Relaxed structures: amorphous Al41Si24La23Ca12 oxynitride with 17% N

A learned potential made each cell by melting and quenching, and DFT then relaxed it at 0 K.

A cell of the glass, with its volume free (Al17Ca5La9N10O49Si10), relaxed in r2SCAN+rVV10:
100
Lattice="10.9857 0 0 0 10.9857 0 0 0 10.9857" pbc="T T T"
O 9.89 8.481 0.399
O 6.262 6.064 0.535
N 8.655 10.975 0.698
O 8.556 4.478 0.78
Si 8.541 9.316 0.805
Si 5.362 0.673 0.901
O 5.578 10.062 1.128
La 2.181 3.671 1.173
O 3.714 6.804 1.265
Si 2.387 7.752 1.327
La 1.573 0.094 1.384
O 4.448 3.911 1.47
N 6.473 1.794 1.594
O 4.096 1.321 1.793
O 1.119 6.84 1.807
Al 8.096 1.08 2.009
O 2.656 9.106 2.168
O 9.561 2.091 2.331
Si 5.125 2.667 2.274
Al 9.242 3.792 2.275
La 8.117 6.534 2.268
O 8.014 8.817 2.269
O 10.432 5.045 2.621
O 1.51 2.023 2.758
Si 0.715 5.966 3.145
O 0.056 10.522 3.115
Ca 4.356 5.554 3.266
La 5.251 8.987 3.324
O 7.892 4.031 3.398
N 2.052 5.031 3.55
O 8.411 0.313 3.657
Al 10.146 0.95 3.669
O 6.176 6.789 3.79
N 5.239 3.227 3.854
O 0.32 7.096 4.27
O 5.582 0.068 4.395
Si 1.594 1.79 4.422
O 8.698 6.762 4.426
O 3.576 7.839 4.357
Si 6.757 3.563 4.462
Ca 1.643 9.323 4.471
O 2.503 0.416 4.628
Ca 9.438 8.873 4.684
Al 7.244 0.047 4.953
N 10.959 1.881 4.988
Si 2.201 4.528 5.179
Al 7.218 6.416 5.201
O 7.134 2.195 5.321
N 2.536 2.894 5.326
O 7.032 9.244 5.385
O 6.703 4.739 5.618
La 4.338 1.531 5.696
O 3.51 5.387 5.907
Al 0.348 6.508 5.995
Al 3.348 7.209 5.964
N 0.786 4.77 6.159
O 0.097 9.935 6.152
Al 10.937 3.113 6.348
O 8.334 0.294 6.393
Al 8.184 2.079 6.707
N 1.751 7.576 6.708
O 10.027 7.451 6.792
Al 6.183 8.602 6.812
O 7.015 7.027 6.888
O 9.276 3.341 6.997
O 4.554 8.037 6.965
Al 0.35 8.608 7.201
O 0.638 2.588 7.928
La 5.783 5.143 7.915
Al 7.804 10.918 8.04
O 7.171 1.601 8.112
Ca 0.59 0.318 8.205
N 4.311 2.259 8.194
O 6.637 9.623 8.222
La 2.42 3.963 8.398
O 2.896 10.821 8.597
Ca 2.993 8.526 8.711
La 8.65 7.592 8.781
O 0.36 8.99 8.881
O 9.204 10.801 9.018
Al 5.88 2.082 9.185
O 7.763 5.515 9.216
Si 3.628 1.092 9.307
La 10.017 4.12 9.383
O 4.152 5.717 9.399
O 10.444 6.516 9.644
O 6.231 3.598 9.867
N 5.22 0.562 10.14
O 4.804 8.268 10.076
O 9.222 2.201 10.214
O 1.19 4.306 10.256
Al 0.207 7.954 10.31
Al 5.889 9.59 10.294
Si 9.572 0.655 10.424
O 2.708 1.85 10.412
O 0.183 0.411 10.58
O 7.474 8.832 10.613
Al 7.151 4.761 10.747
Al 4.754 6.651 10.796
O 1.884 8.179 10.819

A cell of the glass, with its volume free (Al16Ca5La10N10O49Si10), relaxed in r2SCAN+rVV10:
100
Lattice="11.0164 0 0 0 11.0164 0 0 0 11.0164" pbc="T T T"
Al 3.757 0.218 0.012
Si 1.792 6.144 0.207
La 0.14 9.651 0.371
O 4.741 9.825 0.357
O 2.733 1.543 0.639
La 4.32 3.221 0.584
Ca 7.895 3.202 0.656
O 2.562 4.77 0.736
La 0.734 3.054 0.807
N 9.511 0.374 0.899
O 7.45 5.725 0.89
O 0.309 5.887 0.9
O 2.416 7.47 0.918
Al 7.615 0.244 0.976
O 5.505 7.486 1.174
O 9.721 8.127 1.502
O 7.232 9.701 1.684
Al 5.51 9.265 1.801
O 6.876 1.525 1.901
O 9.713 3.221 2.013
Si 6.539 6.511 1.95
Al 10.611 6.787 2.234
Al 8.445 8.736 2.532
O 0.694 10.315 2.555
O 4.772 10.982 2.688
Ca 3.398 6.955 2.897
O 1.167 2.451 3.034
O 5.524 5.657 2.986
O 7.504 7.304 2.989
Al 5.666 1.421 3.166
N 4.763 3.037 3.187
O 7.417 3.989 3.293
Al 9.159 4.207 3.343
La 10.274 1.077 3.369
O 9.831 5.793 3.435
O 0.581 7.752 3.413
O 5.159 8.559 3.452
Si 1.108 9.282 3.725
Si 5.861 4.171 3.769
O 2.718 9.029 3.788
O 9.003 9.493 3.964
Al 4.213 9.937 3.952
O 2.757 5.448 4.523
La 2.662 3.092 4.655
O 6.156 1.17 4.833
O 9.528 3.251 4.79
La 6.434 7.08 5.196
O 0.753 9.881 5.192
O 5.925 4.441 5.398
O 9.047 0.647 5.533
Al 8.389 9.996 5.541
O 4.067 10.587 5.528
La 10.446 7.046 5.625
O 0.689 2.195 5.832
O 6.908 9.111 5.893
Si 10.608 3.387 6.034
Si 2.814 6.073 6.042
O 0.155 4.848 6.109
O 4.254 6.916 6.143
La 7.589 2.385 6.225
Al 5.163 0.692 6.257
Ca 2.812 8.956 6.308
N 1.6 7.095 6.548
O 8.29 6.405 6.731
O 4.164 2.097 6.807
O 9.505 9.376 6.763
La 10.999 0.246 7.052
O 2.876 4.774 7.072
O 9.72 2.95 7.363
N 6.405 0.348 7.547
La 5.214 4.558 7.974
Ca 6.18 9.149 8.078
O 2.302 0.56 8.187
Si 8.783 6.597 8.322
Al 1.101 7.355 8.297
O 1.307 9.196 8.264
O 6.674 2.757 8.366
N 10.331 7.324 8.373
O 3.873 9.297 8.43
Al 3.543 1.84 8.462
Al 9.469 8.99 8.476
Al 2.008 4.643 8.693
O 7.998 8.026 8.87
Si 2.531 10.092 8.858
Si 6.308 1.227 9.011
Al 9.784 3.791 8.962
O 3.241 3.449 9.166
O 0.49 3.993 9.228
N 8.518 5.166 9.219
O 5.744 6.477 9.226
N 9.99 10.591 9.277
N 2.061 6.333 9.527
N 4.727 1.212 9.748
O 9.628 2.39 10.086
N 7.473 0.778 10.22
Si 9.204 0.763 10.22
Al 6.973 5.596 10.186
Ca 4.125 7.808 10.334
O 6.025 4.131 10.481
O 2.365 10.2 10.452

A cell of the glass, with its volume free (Al17Ca5La9N10O49Si10), relaxed in r2SCAN+rVV10:
100
Lattice="10.9974 0 0 0 10.9974 0 0 0 10.9974" pbc="T T T"
O 0.018 2.545 0.117
O 4.096 10.372 0.102
Si 3.78 8.659 0.287
O 8.153 9.123 0.346
O 7.024 0.778 0.376
N 4.659 2.339 0.384
N 8.101 3.912 0.779
O 6.206 6.259 0.89
Si 3.983 0.898 1.024
N 2.295 1.02 1.083
O 3.66 4.658 1.335
Si 1.088 2.094 1.42
O 0.766 7.344 1.459
O 9.237 6.448 1.74
N 3.909 8.058 1.859
O 1.402 3.676 2.01
La 6.077 4.13 2.03
Al 6.722 0.79 2.067
Al 8.125 9.18 2.093
Al 5.555 7.267 2.151
O 4.928 0.377 2.291
O 10.991 1.65 2.484
La 9.791 4.102 2.482
Si 10.404 7.318 2.451
Al 2.266 7.466 2.468
O 6.617 8.54 2.603
Si 2.749 4.412 2.693
O 9.745 8.8 2.712
O 7.929 10.769 2.856
O 6.696 2.132 3.162
O 2.543 5.907 3.307
O 1.582 8.712 3.424
O 5.643 6.286 3.628
O 3.466 3.453 3.744
La 10.161 0.063 3.81
O 7.675 4.469 3.841
O 10.73 6.443 3.77
Ca 5.107 9.673 3.81
O 9.413 2.584 4.342
Al 7.701 2.769 4.382
Al 7.106 5.931 4.59
Ca 2.675 1.693 4.928
O 1.464 10.749 4.948
Si 1.819 9.113 4.963
O 8.448 6.872 5.164
Ca 4.022 6.433 5.364
N 3.477 8.86 5.363
Al 10.272 6.819 5.486
N 0.602 8.28 5.865
O 9.484 0.407 5.982
O 7.212 2.577 6.036
O 6.221 5.485 6.083
O 10.865 5.263 6.238
O 4.278 0.429 6.304
O 1.06 2.27 6.382
N 6.01 9.317 6.464
Si 4.355 9.696 6.599
La 9.741 3.088 6.775
Ca 0.426 0.107 6.88
Al 6.61 3.987 6.941
La 7.555 0.139 7.091
La 7.428 7.536 7.291
O 9.781 7.471 7.361
O 5.03 3.353 7.499
O 2.511 4.313 7.507
Al 1 5.304 7.575
Si 0.289 8.103 7.551
Al 4.585 1.553 7.697
O 4.077 6.52 7.826
Al 1.678 2.655 8.009
O 3.535 9.386 8.032
O 7.9 4.212 8.076
Al 4.061 4.771 8.217
O 0.508 9.501 8.349
O 3.032 1.584 8.417
N 1.281 6.938 8.373
O 5.908 0.877 8.599
O 0.313 3.927 8.563
Al 2.998 7.739 8.614
O 0.57 1.377 8.812
O 8.859 1.694 8.843
O 8.335 9.607 8.862
O 6.939 6.645 9.268
La 1.983 10.723 9.763
Al 10.19 1.344 9.886
N 4.745 4.764 9.922
La 6.969 2.649 9.977
Ca 6.313 10.07 10.125
O 10.208 8.057 10.247
Si 9.301 9.408 10.194
O 2.349 3.575 10.256
Al 0.689 4.016 10.284
Al 5.546 6.395 10.251
O 4.986 8.093 10.317
N 2.397 8.254 10.387
Al 0.791 7.255 10.506
La 8.672 5.917 10.578
O 10.209 10.73 10.572
O 0.163 5.565 10.724
Si 3.82 3.745 10.919

A cell of the glass, with its volume free (Al17Ca5La9N10O49Si10), relaxed in r2SCAN+rVV10:
100
Lattice="10.9828 0 0 0 10.9828 0 0 0 10.9828" pbc="T T T"
Al 3.007 0.324 0.118
Ca 0.39 5.642 0.129
Si 9.601 8.393 0.15
O 0.308 8.468 0.137
La 7.157 0.387 0.168
N 7.362 4.816 0.3
Si 3.307 6.609 0.324
O 9.093 2.022 0.401
O 0.999 0.935 0.626
O 0.768 3.51 0.737
N 8.984 6.902 0.675
O 9.071 9.778 0.817
O 4.831 6.618 0.973
O 2.713 9.714 1.017
O 5.175 3.218 1.169
Si 1.48 8.687 1.288
N 2.133 7.098 1.546
Ca 2.855 3.641 1.685
O 3.581 1.209 1.771
Al 8.049 5.639 1.815
O 6.41 8.633 1.937
Si 4.953 1.977 2.198
O 6.159 0.93 2.31
La 10.393 1.93 2.374
Si 5.619 7.237 2.355
O 9.291 4.578 2.499
O 0.609 9.28 2.527
La 4.596 10.002 2.706
N 6.758 6.106 3.022
Ca 8.441 9.403 3.016
O 8.84 0.607 3.304
Al 2.766 6.949 3.298
N 4.404 7.689 3.444
O 1.565 3.087 3.497
O 4.575 2.68 3.636
O 2.917 5.274 3.978
Al 1.398 9.584 4.042
O 2.761 10.624 4.045
Si 9.76 4.648 4.054
N 0.211 5.471 4.335
Si 1.554 4.441 4.419
O 8.957 7.728 4.379
O 9.995 3.093 4.524
O 1.897 7.936 4.506
Al 7.59 6.706 4.64
Al 7.838 0.826 4.749
La 5.722 4.364 4.679
O 6.83 10.237 4.813
O 7.289 2.544 4.985
O 8.398 5.063 4.957
O 0.019 9.911 5.085
La 2.919 1.565 5.295
La 10.812 7.479 5.692
O 0.564 1.338 5.884
N 6.356 7.085 5.881
Ca 3.815 7.792 5.91
O 1.62 3.766 5.964
Al 10.935 2.962 6.085
Al 6.538 8.941 6.077
Si 10.536 0.076 6.174
N 8.97 0.61 6.218
Al 8.241 3.577 6.175
O 2.733 10.89 6.826
O 6.715 4.074 7.008
O 5.061 9.268 6.965
N 9.772 3.775 7.123
O 4.282 2.478 7.289
O 7.785 9.253 7.368
O 3.5 6.029 7.518
O 9.568 6.735 7.499
O 1.804 8.263 7.473
Al 7.936 0.108 7.611
O 6.497 1.137 7.649
O 0.018 10.38 7.611
Ca 5.755 6.065 7.946
Al 1.727 9.968 7.887
Al 5.958 2.833 8.071
Al 10.217 5.169 8.178
La 4.519 0 8.294
Al 8.504 7.907 8.267
La 2.802 3.868 8.525
Al 2.279 6.911 8.462
O 0.953 5.691 8.654
O 5.09 4.158 9.193
O 7.457 6.831 9.247
O 8.412 0.188 9.265
O 0.504 2.285 9.283
O 9.452 8.607 9.534
O 2.202 10.594 9.473
O 6.96 2.666 9.797
N 9.463 4.852 9.797
La 10.549 0.02 9.892
O 3.079 7.453 9.94
Al 8.528 3.385 10.438
Si 8.285 5.942 10.358
O 2.837 2.227 10.47
O 4.815 0.07 10.657
Si 1.212 2.318 10.714
Al 5.91 3.873 10.716
O 2.88 5.087 10.917

A cell of the glass, with its volume free (Al16Ca5La10N10O47Si9), relaxed in r2SCAN+rVV10:
97
Lattice="10.9296 0 0 0 10.9296 0 0 0 10.9296" pbc="T T T"
Al 7.076 7.528 0.107
O 4.271 3.811 0.293
N 10.573 5.237 0.391
La 3.718 9.532 0.405
O 10.143 2.402 0.457
Al 0.234 6.975 0.705
O 7.509 3.255 0.783
O 1.727 3.26 1.118
Al 0.038 3.72 1.324
O 9.782 7.814 1.471
O 2.039 10.606 1.482
La 7.16 10.885 1.544
O 2.944 5.548 1.601
Al 3.317 3.802 1.767
Ca 8.158 5.082 1.77
O 1.481 7.635 1.835
N 7.012 7.213 1.947
O 5.429 9.653 2.165
Si 2.569 6.726 2.633
Si 8.561 7.754 2.62
La 0.379 9.732 2.571
Al 5.682 8.087 2.904
N 9.616 0.681 2.965
N 10.261 3.705 3.016
O 3.884 7.649 2.951
N 8.37 9.24 3.332
O 3.638 3.466 3.468
O 8.956 6.394 3.487
Si 10.344 2.057 3.643
O 1.045 1.821 3.754
O 1.886 6.115 3.963
Si 8.752 10.676 4.124
Al 9.572 4.945 4.231
O 4.018 0.618 4.336
Ca 1.47 3.979 4.38
N 7.321 0.616 4.534
O 0.409 8.256 4.469
Al 2.338 1.05 4.687
O 5.84 8.012 4.672
O 1.691 10.331 4.693
O 8.055 4.162 4.808
Al 5.572 0.76 5.13
O 9.696 2.215 5.144
Al 7.863 2.341 5.165
Al 4.143 3.276 5.186
La 3.677 8.991 5.238
O 10.782 5.32 5.449
Al 0.872 6.836 5.377
La 6.451 5.822 5.631
O 9.593 10.243 5.551
N 5.779 2.555 5.686
Al 0.35 9.502 5.739
O 4.203 4.953 5.81
N 2.641 2.418 6.027
O 2.462 7.192 6.276
O 8.432 6.836 6.383
O 5.234 10.443 6.388
La 7.261 9.168 6.493
O 10.916 7.811 6.86
O 7.988 2.273 6.977
Al 3.208 5.78 6.976
Ca 9.449 4.074 7.068
O 1.013 10.381 7.112
Si 6.448 2.818 7.269
Si 1.827 3.044 7.423
O 5.73 7.52 7.398
O 0.238 2.757 7.514
O 1.944 4.696 7.484
Si 9.554 7.186 7.508
O 6.643 4.437 7.552
La 10.05 0.722 7.697
La 3.773 0.624 8.269
O 9.906 5.863 8.393
O 8.845 8.293 8.434
O 7.677 10.553 8.394
N 5.788 2.123 8.635
O 3.975 6.03 8.59
Si 4.778 7.51 8.719
O 3.753 8.741 8.723
O 2.443 2.582 8.869
Ca 1.241 9 8.856
Al 6.664 0.703 9.377
O 8.806 3.618 9.49
Al 8.838 9.658 9.583
N 10.429 10.483 9.662
O 2.532 10.733 9.787
La 5.975 4.313 9.917
Al 9.365 5.277 9.944
La 2.154 4.976 10.079
O 1.248 7.138 10.197
O 5.526 7.378 10.18
O 8.03 1.141 10.42
O 5.465 10.91 10.425
O 7.864 6.006 10.514
Ca 1.092 1.045 10.827
Si 8.66 2.583 10.772
O 7.779 9.133 10.887

A cell of the glass, with its volume free (Al17Ca5La9N10O49Si10), relaxed in r2SCAN+rVV10:
100
Lattice="10.9289 0 0 0 10.9289 0 0 0 10.9289" pbc="T T T"
N 9.398 3.491 0.09
Al 1.46 6.128 0.054
O 8.384 8.111 0.169
Al 6.3 3.296 0.65
La 9.313 5.93 0.806
Al 1.624 9.014 0.811
Si 4.024 4.947 0.935
O 7.14 1.803 1.051
N 0.646 7.457 1.144
O 2.519 5.378 1.241
O 9.737 0.633 1.349
Al 8.902 2.179 1.31
O 7.143 4.717 1.298
Si 4.895 8.981 1.298
N 0.907 2.704 1.369
N 4.557 3.401 1.405
O 5.091 6.118 1.449
O 3.279 8.723 1.372
O 5.055 10.642 1.384
O 1.415 10.546 1.68
Ca 9.085 9.473 1.869
Al 0.425 1.054 1.983
Al 6.273 0.731 2.154
Si 6.475 5.822 2.347
O 7.677 6.905 2.385
O 10.34 5.824 2.826
O 5.462 8.519 2.762
O 9.012 2.834 2.934
Si 0.433 7.169 2.88
Si 4.145 2.691 2.963
Ca 1.37 4.35 2.979
O 7.351 10.59 3.017
O 3.054 1.476 3.209
O 5.575 1.904 3.312
La 3.054 10.081 3.487
O 1.697 6.534 3.705
O 0.018 1.05 3.753
O 6.132 5.297 3.804
N 10.642 8.445 3.751
O 3.539 3.825 4
Al 6.454 9.392 3.958
Si 9.87 2.263 4.155
Ca 8.689 6.608 4.421
O 0.056 3.407 4.695
O 5.115 10.197 4.851
O 7.716 8.784 5.028
O 8.929 1.545 5.259
La 10.034 10.115 5.313
O 1.848 10.569 5.435
La 4.716 5.661 5.529
O 3.67 7.803 5.505
La 6.495 1.731 5.604
La 2.183 2.07 5.641
O 8.877 4.634 5.706
Ca 1.372 7.407 5.699
Al 10.472 4.246 6.208
O 6.861 6.412 6.21
Al 4.55 9.138 6.214
O 4.271 2.107 6.387
O 9.211 7.487 6.675
Al 7.437 8.012 6.712
O 6.325 3.803 6.814
Al 7.624 4.962 6.862
O 6.013 8.942 7.049
Al 2.072 10.288 7.186
N 0.492 3.204 7.349
N 0.22 5.766 7.263
O 1.116 8.846 7.377
O 10.076 0.211 7.454
O 3.717 9.91 7.54
O 6.934 0.692 7.672
O 1.718 0.9 7.874
O 2.662 4.695 7.922
Si 9.748 6.541 7.945
O 4.841 6.402 8.082
Al 0.046 1.63 8.166
Al 8.564 0.585 8.301
Si 1.008 4.546 8.261
O 9.041 2.239 8.55
La 4.719 2.968 8.476
N 8.529 5.335 8.502
O 7.585 8.05 8.618
Al 3.398 5.973 8.878
Al 0.952 8.315 9.016
La 5.598 10.19 9.021
N 10.17 7.668 9.204
Al 8.467 3.639 9.413
O 8.565 10.232 9.535
O 4.401 1.139 9.619
O 2.146 7.005 9.553
Si 8.776 8.615 9.608
La 6.341 6.437 9.81
O 0.442 1.905 9.851
O 6.684 3.635 9.867
N 0.762 4.658 10.007
O 1.498 9.566 10.092
O 4.171 5.074 10.22
Ca 2.294 0.78 10.342
O 5.468 8.465 10.809
Si 0.186 3.18 10.852
